Relaxed structures: Fm-3m YP(100) on R-3m SrCN2(01-12)

4 cells of YP(100) on 3 of SrCN2(01-12), with [011] along [2-1-10]; the film is strained by +3.5% and −1.4% in the plane and +0.0% along its normal. The learned potential PET-MAD placed the film on the substrate, for up to three pairs of terminations. DFT then relaxed up to 6 Å on each side of the interface, with the rest of the substrate held and the rest of the film rigid, and the same atoms of each slab alone.

The interface (18 C, 36 N, 20 P, 18 Sr and 20 Y atoms), relaxed in r2SCAN+rVV10:
112
Lattice="3.9522 0 0 0 16.599 0 0 0 44.8" pbc="T T F"
N 0.002 2.302 7.289
N 0.002 7.835 7.289
N 0.002 13.368 7.289
C 0.003 1.136 7.642
C 0.003 6.669 7.642
C 0.003 12.202 7.642
Sr 1.979 3.843 7.686
Sr 1.979 9.376 7.686
Sr 1.979 14.909 7.686
N 0.003 5.491 8.025
N 0.003 11.024 8.025
N 0.003 16.557 8.025
N 1.975 3.756 10.25
N 1.975 9.289 10.25
N 1.975 14.822 10.25
C 1.975 2.625 10.725
Sr 0.001 5.396 10.686
C 1.975 8.158 10.725
Sr 0.001 10.929 10.686
C 1.975 13.691 10.725
Sr 0.001 16.462 10.686
N 1.976 1.496 11.205
N 1.976 7.029 11.205
N 1.976 12.562 11.205
N 0 5.188 13.319
N 0 10.721 13.319
N 0 16.254 13.319
Sr 1.976 1.298 13.827
C 0 4.065 13.827
Sr 1.976 6.832 13.827
C 0 9.598 13.827
Sr 1.976 12.364 13.827
C 0 15.131 13.827
N 0 2.942 14.335
N 0 8.475 14.335
N 0 14.008 14.335
N 1.976 1.066 16.437
N 1.976 6.599 16.437
N 1.976 12.132 16.437
Sr 0 2.71 16.945
C 1.976 5.476 16.945
Sr 0 8.243 16.945
C 1.976 11.009 16.945
Sr 0 13.776 16.945
C 1.976 16.543 16.945
N 1.976 4.354 17.454
N 1.976 9.887 17.454
N 1.976 15.42 17.454
N 0 13.575 19.481
N 0 2.392 19.588
N 0 8.093 19.586
C 0 12.433 19.931
Sr 1.976 4.113 19.992
C 0 6.917 19.952
C 0 1.28 20.117
Sr 1.976 9.703 20.104
Sr 1.976 15.097 20.112
N 0 5.753 20.338
N 0 11.301 20.402
N 0 0.173 20.663
N 1.976 13.402 22.362
N 1.976 4.399 22.508
N 1.976 9.947 22.908
Sr 0 5.988 22.984
Sr 0 11.739 22.959
C 1.976 14.426 23.031
C 1.976 3.329 23.095
Sr 0 0.597 23.275
C 1.976 8.772 23.271
N 1.976 7.583 23.607
N 1.976 2.248 23.688
N 1.976 15.5 23.65
P 0 4.924 25.975
P 0 13.08 25.99
Y 1.976 2.776 26.083
Y 1.976 7.056 26.101
Y 1.976 15.2 26.08
P 0 0.681 26.206
P 0 9.088 26.15
Y 1.976 11.05 26.313
P 1.976 2.803 28.927
Y 0 4.869 28.895
P 1.976 6.938 28.933
Y 0 13.182 28.943
P 1.976 15.219 28.936
Y 0 0.714 28.953
Y 0 8.992 28.968
P 1.976 11.098 28.997
P 0 0.715 31.773
Y 1.976 2.79 31.773
P 0 4.865 31.773
Y 1.976 6.94 31.773
P 0 9.015 31.773
Y 1.976 11.09 31.773
P 0 13.165 31.773
Y 1.976 15.24 31.773
Y 0 0.717 34.614
P 1.973 2.792 34.584
Y 0 4.866 34.614
P 1.973 6.942 34.584
Y 0 9.016 34.614
P 1.973 11.091 34.584
Y 0 13.166 34.614
P 1.973 15.241 34.584
Y 1.976 2.793 37.33
Y 1.976 6.943 37.33
Y 1.976 11.093 37.33
Y 1.976 15.242 37.33
P 0.001 0.718 37.449
P 0.001 4.867 37.449
P 0.001 9.017 37.449
P 0.001 13.167 37.449

The strained slab of Fm-3m YP(100) alone (20 P and 20 Y atoms), relaxed in r2SCAN+rVV10:
40
Lattice="3.9522 0 0 0 16.599 0 0 0 25.6" pbc="T T F"
P 0.001 0.761 7.115
P 0.001 4.91 7.115
P 0.001 9.06 7.115
P 0.001 13.21 7.115
Y 1.977 2.836 7.239
Y 1.977 6.985 7.239
Y 1.977 11.135 7.239
Y 1.977 15.285 7.239
Y 0.001 0.76 9.964
P 1.977 2.835 9.982
Y 0.001 4.91 9.964
P 1.977 6.985 9.982
Y 0.001 9.06 9.964
P 1.977 11.135 9.982
Y 0.001 13.209 9.964
P 1.977 15.284 9.982
P 0.002 0.76 12.801
Y 1.978 2.834 12.801
P 0.002 4.909 12.801
Y 1.978 6.984 12.801
P 0.002 9.059 12.801
Y 1.978 11.134 12.801
P 0.002 13.209 12.801
Y 1.978 15.284 12.801
Y 0.002 0.761 15.641
P 1.974 2.836 15.612
Y 0.002 4.91 15.641
P 1.974 6.986 15.612
Y 0.002 9.06 15.641
P 1.974 11.136 15.612
Y 0.002 13.21 15.641
P 1.974 15.285 15.612
Y 1.978 2.837 18.357
Y 1.978 6.987 18.357
Y 1.978 11.137 18.357
Y 1.978 15.287 18.357
P 0.002 0.762 18.477
P 0.002 4.912 18.477
P 0.002 9.061 18.477
P 0.002 13.211 18.477
